Relaxed structures: amorphous In54Ge26W20 oxide

A learned potential made each cell by melting and quenching, and DFT then relaxed it at 0 K.

A cell of the glass, with its volume free (Ge9In18O66W7), relaxed in r2SCAN+rVV10:
100
Lattice="10.9433 0 0 0 10.9433 0 0 0 10.9433" pbc="T T T"
W 9.258 4.038 0.04
O 0.455 7.256 0.124
O 6.871 7.474 0.214
Ge 7.996 8.844 0.199
O 8.063 2.759 0.359
O 7.205 10.398 0.381
O 10.905 3.425 0.642
O 2.767 5.929 0.616
Ge 0.093 8.853 0.745
O 5.129 1.534 0.818
O 2.798 0.137 0.871
O 8.904 5.478 1.016
O 5.369 4.74 1.27
O 9.361 8.982 1.366
O 2.49 3.18 1.698
O 4.746 9.246 1.727
In 6.962 5.931 1.791
O 1.108 9.566 2.024
Ge 3.102 9.912 2.155
In 3.579 5.195 2.378
In 4.202 2.014 2.633
In 0.473 2.877 2.662
O 7.239 7.862 2.738
O 6.449 2.021 2.946
O 9.454 1.988 2.993
Ge 5.567 8.407 3.025
O 10.791 7.679 3.098
O 4.862 6.753 3.224
O 7.882 10.457 3.223
O 3.523 0.24 3.328
O 7.717 4.766 3.344
O 10.684 4.651 3.448
W 7.915 1.265 3.577
O 2.028 6.017 3.584
O 2.765 8.829 3.612
O 3.994 3.729 3.82
In 8.922 8.691 3.775
Ge 0.989 8.934 3.796
O 1.221 1.854 4.236
W 0.379 6.108 4.29
O 10.732 10.225 4.274
O 5.405 9.082 4.62
O 9.257 6.609 4.662
W 7.821 5.474 4.992
O 4.65 1.673 5.094
Ge 0.576 0.628 5.254
O 7.789 1.331 5.34
O 6.212 4.199 5.306
O 0.873 7.938 5.286
In 3.964 10.501 5.298
In 4.565 7.021 5.376
O 6.666 6.734 5.475
W 4.609 3.407 5.614
O 8.288 8.864 5.818
O 1.92 10.612 5.894
O 3.76 5.227 5.973
O 0.591 5.588 5.954
O 8.62 4.577 6.329
O 3.591 8.423 6.52
O 10.437 0.996 6.575
O 3.299 3.05 6.974
In 1.448 8.805 7.092
O 5.745 2.714 7.223
O 4.986 10.925 7.183
In 6.968 0.964 7.264
O 0.351 3.579 7.395
W 8.52 8.57 7.551
O 10.349 9.247 7.593
Ge 10.197 2.345 7.749
O 9.152 6.886 7.71
O 5.646 5.469 7.822
O 8.427 2.403 7.886
In 7.246 4.105 7.869
In 0.003 5.537 7.969
In 3.59 4.929 8.12
O 8.131 10.447 8.068
O 6.675 8.244 8.203
In 4.593 9.078 8.234
In 4.133 1.665 8.367
O 1.294 7.198 8.517
O 2.543 9.855 8.534
In 9.979 10.679 9.105
O 3.944 7.012 9.247
O 10.528 1.648 9.342
O 9.649 4.551 9.317
O 6.123 1.391 9.417
O 1.809 4.99 9.377
In 6.135 6.573 9.447
O 2.437 1.319 9.572
O 4.101 3.495 9.675
O 9.013 8.778 9.734
O 7.168 4.73 9.931
O 4.545 10.181 10.02
W 2.196 6.978 10.229
Ge 2.417 10.516 10.176
In 2.095 3.198 10.549
O 0.541 10.1 10.471
Ge 5.765 0.25 10.739
In 5.909 3.263 10.802
O 2.634 8.609 10.861

A cell of the glass, with its volume free (Ge9In18O66W7), relaxed in r2SCAN+rVV10:
100
Lattice="11.1138 0 0 0 11.1138 0 0 0 11.1138" pbc="T T T"
In 7.829 1.852 0.046
Ge 3.458 8.339 0.089
O 1.007 4.816 0.163
O 1.177 1.119 0.277
O 2.778 9.912 0.418
O 5.066 8.198 0.588
O 9.462 5.456 0.774
O 3.857 1.373 0.901
O 2.518 7.035 0.945
W 9.533 9.47 0.922
O 7.736 9.292 0.969
In 0.241 6.506 1.187
O 4.025 4.098 1.258
W 5.105 2.62 1.479
O 6.487 1.238 1.59
W 7.78 5.41 1.739
O 10.238 8.095 1.846
In 10.798 1.717 1.897
O 6.569 4.086 1.934
O 7.115 6.964 2.102
O 9.666 10.876 2.065
O 8.762 2.234 2.2
In 3.164 5.606 2.371
In 7.725 0.351 3.01
O 1.071 5.92 3.082
O 0.755 0.373 3.177
O 4.942 2.386 3.29
O 8.678 5.117 3.281
O 10.926 3.174 3.522
O 8.037 9.305 3.599
O 2.599 3.831 3.713
O 5.804 10.691 3.66
O 4.436 5.951 3.931
Ge 0.975 4.381 4.007
In 8.744 3.199 4.122
O 3.086 0.237 4.21
In 4.565 3.867 4.629
O 8.384 1.258 4.762
O 9.709 7.303 4.841
O 0.939 9.199 4.839
W 1.283 10.923 4.765
O 6.642 4.005 4.934
W 4.643 10.719 4.956
W 8.354 8.501 5.115
O 7.151 6.918 5.448
O 4.246 9.025 5.401
O 0.683 4.92 5.668
In 4.158 6.842 5.747
O 0.207 0.791 5.802
In 0.393 7.133 5.808
Ge 7.419 5.264 5.851
O 9.455 9.667 5.895
O 9.019 4.485 5.956
O 5.149 0.798 6.165
O 6.879 9.316 6.156
O 4.08 4.788 6.409
In 9.232 0.531 6.518
O 2.283 7.366 6.577
O 2.451 10.801 6.671
O 2.693 2.492 6.96
In 0.515 3.467 7.247
O 9.694 2.436 7.282
O 5.151 7.313 7.507
O 7.271 4.961 7.642
O 10.484 7.625 7.64
Ge 6.009 8.802 7.591
O 7.547 0.428 7.736
Ge 2.249 1.008 7.823
Ge 8.785 3.893 7.815
In 2.904 8.932 7.809
Ge 3.643 3.949 7.909
O 4.76 9.956 8.077
O 5.091 2.919 8.224
In 5.483 0.908 8.333
O 0.722 1.56 8.439
O 1.952 4.441 8.394
O 10.268 4.726 8.417
O 9.684 10.267 8.533
O 1.08 9.56 8.702
O 7.147 8.897 8.981
W 10.742 8.513 9.168
Ge 7.926 10.584 9.209
O 3.238 0.703 9.306
O 4.191 5.053 9.288
O 8.161 3.386 9.459
In 6.18 4.434 9.518
O 3.144 7.774 9.566
In 10.811 0.573 9.921
In 2.316 5.816 9.942
O 6.522 0.324 10.02
O 0.488 7.185 10.105
O 9.221 8.294 10.306
In 10.282 4.226 10.423
O 8.871 0.012 10.697
O 5.955 2.886 10.909
O 7.053 5.779 10.857
In 6.885 7.821 10.908
O 11.036 9.778 10.929
O 10.055 2.284 11.029
Ge 2.747 0.466 11.061

A cell of the glass, with its volume free (Ge9In18O63W6), relaxed in r2SCAN+rVV10:
96
Lattice="10.8956 0 0 0 10.8956 0 0 0 10.8956" pbc="T T T"
Ge 7.03 1.426 0.031
In 1.808 4.105 0.147
O 8.559 6.742 0.062
Ge 7.732 8.281 0.163
O 1.91 8.951 0.378
O 10.584 10.277 0.509
O 3.772 3.718 0.594
O 8.655 1.41 0.689
In 7.659 5.001 0.772
O 2.617 6.265 0.776
O 6.111 0.256 1.067
Ge 10.405 2.696 1.459
O 5.714 5.545 1.485
O 0.352 7.31 1.643
O 8.292 8.875 1.747
O 9.205 3.975 1.886
W 1.3 9.769 1.944
O 1.047 3.479 2.026
O 1.977 0.473 2.078
In 9.125 10.815 2.141
In 4.84 3.572 2.279
O 10.407 1.446 2.668
O 7.986 5.992 2.82
In 2.077 6.74 2.766
W 5.99 10.627 2.84
O 6.234 2.237 2.87
O 5.797 8.841 2.872
In 9.521 7.593 2.956
O 2.355 8.813 3.003
O 10.663 9.583 3.049
In 6.015 6.702 3.406
O 7.578 0.012 3.615
Ge 9.12 4.607 3.614
In 1.466 2.202 3.747
O 4.653 0.405 3.75
O 3.92 6.571 3.848
O 3.239 3.562 3.902
O 5.372 4.674 4.15
O 10.096 5.96 4.194
O 10.547 3.389 4.397
O 1.755 5.57 4.38
O 8.079 3.742 4.712
In 6.2 2.807 4.886
O 9.113 8.498 4.941
W 3.559 5.083 4.984
O 4.016 9.221 5.134
O 1.941 0.964 5.239
O 10.017 0.293 5.445
O 6.589 6.872 5.479
O 1.066 8.774 5.492
In 9.264 2.234 5.749
In 3.822 0.302 5.774
In 0.265 4.864 5.785
W 10.307 9.474 5.812
Ge 2.802 8.484 6.047
O 4.567 2.236 6.062
O 7.324 1.532 6.182
O 2.833 6.789 6.348
O 2.3 4.281 6.388
O 4.685 5.146 6.519
O 10.41 3.267 7.118
W 6.438 6.401 7.191
O 7.086 4.603 7.256
O 5.51 10.794 7.316
O 10.893 6.156 7.383
O 2.842 9.536 7.461
In 3.855 3.441 7.592
O 10.003 9.307 7.555
Ge 6.515 1.293 7.805
O 7.942 7.074 7.908
O 5.267 7.612 7.892
In 1.936 5.984 8.059
O 7.882 2.38 8.528
O 5.507 2.674 8.518
O 9.791 0.673 8.934
Ge 6.923 3.88 8.941
In 9.848 2.797 8.999
In 9.593 6.348 9.037
In 5.624 9.45 8.979
O 3.004 4.579 9.158
Ge 2.599 9.358 9.235
O 1.131 10.32 9.186
O 5.977 5.395 9.316
O 2.426 7.553 9.368
O 6.694 0.444 9.481
W 10.25 9.997 9.597
O 8.609 4.5 9.657
O 10.731 8.044 9.794
O 8.471 9.374 9.879
O 3.947 10.128 9.922
O 0.586 5.632 10.127
O 6.069 8.217 10.641
O 0.124 2.748 10.675
In 4.439 5.622 10.663
O 6.644 3.171 10.846
Ge 1.162 7.246 10.822

A cell of the glass, with its volume free (Ge8In18O64W7), relaxed in r2SCAN+rVV10:
97
Lattice="11.0795 0 0 0 11.0795 0 0 0 11.0795" pbc="T T T"
Ge 6.713 0.309 0.34
In 4.297 2.293 0.254
O 1.963 6.543 0.278
O 3.421 9.107 0.256
O 10.641 1.617 0.573
O 6.413 2.005 0.77
O 8.554 0.094 0.875
In 7.833 3.644 0.97
O 8.954 5.519 1.03
Ge 5.488 5.44 1.083
O 4.159 4.061 1.204
O 6.654 7.08 1.152
O 2.72 0.888 1.398
Ge 1.204 1.804 1.407
W 10.897 7.68 1.418
O 6.07 10.283 1.503
O 0.921 9.061 1.601
In 2.514 5.132 1.781
O 4.303 6.411 2.069
W 9.496 0.82 2.227
O 1.223 3.402 2.188
O 9.38 8.069 2.235
O 6.589 4.689 2.346
O 0.431 6.232 2.257
In 5.708 8.498 2.338
O 8.859 2.45 2.483
In 2.649 10.083 2.472
O 0.268 0.771 2.65
In 7.992 6.241 2.83
O 3.86 8.594 3.239
O 8.854 10.908 3.54
In 0.289 4.58 3.625
O 9.387 5.012 3.763
O 2.261 5.335 3.872
O 3.858 0.034 4.018
O 6.737 7.536 3.987
In 3.893 6.629 4.165
O 1.355 9.87 4.157
O 5.268 5.049 4.844
O 6.567 0.297 5.055
O 9.821 2.066 5.278
O 4.567 2.183 5.366
O 7.072 2.994 5.355
In 8.862 3.943 5.383
W 4.877 11.03 5.442
In 8.623 0.385 5.539
O 0.322 4.261 5.695
O 0.531 7.726 5.682
W 0.717 9.501 5.74
O 5.052 9.247 5.808
O 10.083 9.974 5.789
W 5.445 3.619 5.896
O 3.097 6.913 6.022
In 6.859 7.595 6.068
O 8.308 6.029 6.174
In 1.368 5.906 6.401
O 1.001 0.395 6.477
In 0.302 2.372 6.583
O 4.03 4.336 7.028
O 2.206 9.532 7.007
O 4.114 0.349 7.098
O 7.754 9.159 7.132
In 3.89 8.154 7.433
O 8.171 0.674 7.514
O 9.192 3.877 7.531
O 5.564 6.835 7.487
Ge 2.39 0.28 7.596
O 2.239 2.184 7.602
O 6.319 3.606 7.723
Ge 9.085 5.661 7.718
O 10.666 6.404 7.829
Ge 3.027 3.61 8.272
O 1.74 4.815 8.265
In 7.847 2.414 8.514
O 10.814 2.018 8.58
W 8.212 10.019 8.68
O 9.924 10.016 8.789
In 5.72 5.308 8.897
O 7.93 6.006 8.963
O 2.472 7.544 9.022
O 4.763 9.224 8.961
O 2.422 11.056 9.339
In 0.778 6.305 9.534
O 4.134 3.471 9.576
O 7.307 0.363 9.714
O 7.77 8.808 9.953
Ge 3.865 10.26 9.989
W 10.789 2.826 10.147
O 10.821 4.595 10.171
O 8.869 2.795 10.327
O 4.665 6.398 10.505
O 4.869 0.461 10.591
Ge 3.296 7.465 10.589
O 10.447 7.493 10.723
O 1.498 2.627 10.76
O 6.45 4.7 10.777
In 8.197 6.931 10.782

A cell of the glass, with its volume free (Ge9In18O66W7), relaxed in r2SCAN+rVV10:
100
Lattice="10.9923 0 0 0 10.9923 0 0 0 10.9923" pbc="T T T"
In 4.037 7.931 0.112
O 8.748 9.728 0.052
O 2.095 6.328 0.236
O 10.431 7.343 0.389
Ge 8.768 8.004 0.397
O 0.967 9.647 0.379
O 5.815 2.13 0.698
O 10.788 4.313 0.665
O 4.557 5.831 0.83
Ge 0.411 0.242 0.866
O 5.513 9.18 0.891
O 1.484 1.622 1.012
In 5.124 0.245 1.159
O 2.935 3.707 1.418
In 7.675 2.762 1.714
In 1.034 7.899 1.697
Ge 2.946 5.619 1.785
O 3.084 7.535 2.13
O 8.277 8.252 2.09
O 6.863 10.742 2.282
O 10.703 0.095 2.436
O 6.543 4.38 2.41
W 10.703 4.465 2.45
O 9.638 2.878 2.547
O 1.133 5.713 2.535
Ge 6.478 8.919 2.621
O 4.139 1.062 2.886
In 4.891 3.182 2.949
O 9.373 5.515 2.969
O 6.069 7.217 3.006
O 3.736 5.169 3.337
O 4.711 9.405 3.387
O 6.811 2.034 3.493
O 0.351 8.681 3.452
In 9.428 9.457 3.495
O 0.848 3.389 3.621
In 7.291 5.662 3.818
In 10.6 1.586 3.944
Ge 7.181 0.366 4
In 4.232 7.275 4.006
O 8.926 0.403 4.218
O 7.401 9.402 4.211
Ge 4.301 10.892 4.261
O 4.442 2.883 5.03
O 2.471 7.592 5.145
In 1.274 9.55 5.117
O 5.782 0.237 5.223
O 5.519 5.57 5.217
O 8.269 6.844 5.23
O 2.997 10.676 5.331
O 7.673 4.018 5.436
O 0.391 0.466 5.594
O 10.15 3.101 5.558
In 1.084 4.022 5.602
O 9.993 8.973 5.685
O 5.253 8.096 5.817
W 4.529 4.34 6.048
O 0.532 5.939 6.224
O 7.803 1.358 6.297
O 2.831 5.055 6.252
W 8.567 2.931 6.491
W 8.762 7.973 6.503
O 1.839 2.587 6.813
W 1.934 6.92 6.842
O 1.42 8.72 7.023
Ge 0.767 1.268 7.158
O 7.417 9.04 7.158
In 6.577 10.962 7.32
O 3.743 6.925 7.44
W 5.411 7.748 7.531
O 5.241 3.974 7.576
O 6.782 6.569 7.61
O 9.43 7.036 7.832
O 10.211 1.862 7.852
O 8.057 3.513 8.125
O 5.186 9.453 8.219
O 1.662 0.217 8.294
O 5.292 1.229 8.38
O 1.341 6.977 8.645
O 10.119 9.666 8.556
In 3.692 10.962 8.776
O 7.788 0.487 9.033
In 8.096 5.594 9.008
O 10.036 4.801 9.123
In 1.064 9.212 9.126
O 4.97 6.858 9.498
Ge 9.193 10.651 9.632
In 6.587 2.358 9.656
In 10.128 2.831 9.766
O 1.342 3.073 9.791
O 3.052 9.24 9.793
O 3.838 3.864 9.968
O 6.521 4.486 9.995
Ge 4.983 5.23 10.224
In 0.412 5.845 10.151
O 10.39 0.773 10.472
O 7.756 6.996 10.474
O 3.592 1.107 10.614
O 8.365 2.637 10.789
W 2.674 2.682 10.898

A cell of the glass, with its volume free (Ge9In18O63W6), relaxed in r2SCAN+rVV10:
96
Lattice="10.7283 0 0 0 10.7283 0 0 0 10.7283" pbc="T T T"
Ge 7.682 6.241 0.207
O 6.211 7.252 0.254
O 6.694 0.142 0.409
In 10.054 2.024 0.444
O 2.193 5.151 0.426
In 2.7 2.497 0.549
O 5.525 2.553 0.559
O 7.283 4.544 0.61
O 0.374 6.789 0.574
O 9.543 10.377 0.924
W 5.057 0.338 1.176
Ge 2.285 6.838 1.183
O 1.451 9.741 1.299
O 0.849 3.029 1.508
O 8.436 6.953 1.548
O 4.775 9.441 1.823
O 8.568 2.12 1.914
O 3.973 6.532 1.883
O 3.684 3.838 2.003
O 3.403 1.197 2.061
In 7.947 0.108 2.269
In 6.839 3.225 2.388
In 5.919 7.67 2.368
In 10.201 6.827 2.57
O 5.891 1.247 2.748
O 1.544 7.465 2.703
O 6.044 5.449 2.897
W 0.907 10.119 2.91
O 0.322 1.072 3.034
O 7.269 9.048 3.054
Ge 0.458 3.044 3.221
W 4.254 4.972 3.203
O 10.474 4.719 3.28
O 10.226 9.074 3.331
In 3.877 1.779 3.95
O 2.364 9.947 3.953
O 2.013 2.929 4.091
O 2.921 5.682 4.138
O 9.065 6.886 4.319
O 4.867 7.708 4.332
O 8.567 0.259 4.398
O 7.602 3.199 4.381
O 4.885 3.632 4.396
In 2.655 7.805 4.456
O 10.189 2.724 4.844
In 8.418 8.792 4.751
Ge 8.614 1.862 5.068
In 9.581 5.13 5.181
O 4.903 1.032 5.529
O 0.983 8.474 5.564
In 1.413 3.33 6.02
O 0.759 5.496 6.037
In 6.41 3.693 6.131
O 5.745 5.77 6.088
O 6.852 8.341 6.12
W 5.129 7.421 6.186
O 4.178 9.344 6.295
O 3.32 6.973 6.381
O 2.651 1.548 6.592
O 7.815 1.877 6.625
O 8.272 4.762 6.716
O 2.882 4.438 6.882
O 9.399 8.251 6.9
W 4.091 0.262 6.981
O 0.179 10.684 7.029
W 0.35 8.904 7.168
Ge 1.906 6.002 7.402
O 0.058 2.889 7.535
O 5.157 3.122 7.644
O 1.505 7.717 7.984
O 5.464 0.332 8.131
O 5.489 7.634 8.11
In 7.629 7.815 8.062
O 2.655 10.399 8.19
In 1.264 1.415 8.288
Ge 3.86 4.1 8.372
In 9.344 4.172 8.373
In 7.412 0.969 8.481
O 0.525 5.436 8.61
O 3.166 5.804 8.742
O 8.006 9.61 9.036
O 7.555 2.997 9.105
O 2.832 2.974 9.275
O 8.266 6.228 9.269
O 0.135 9.272 9.284
O 9.356 1.071 9.369
O 5.173 4.805 9.593
In 4.538 6.89 9.823
Ge 9.467 10.102 9.936
Ge 6.305 3.599 10.148
In 2.176 9.827 10.115
O 1.179 1.128 10.343
O 10.019 4.084 10.397
Ge 0.609 5.283 10.357
O 3.915 0.376 10.5
O 2.941 7.946 10.659
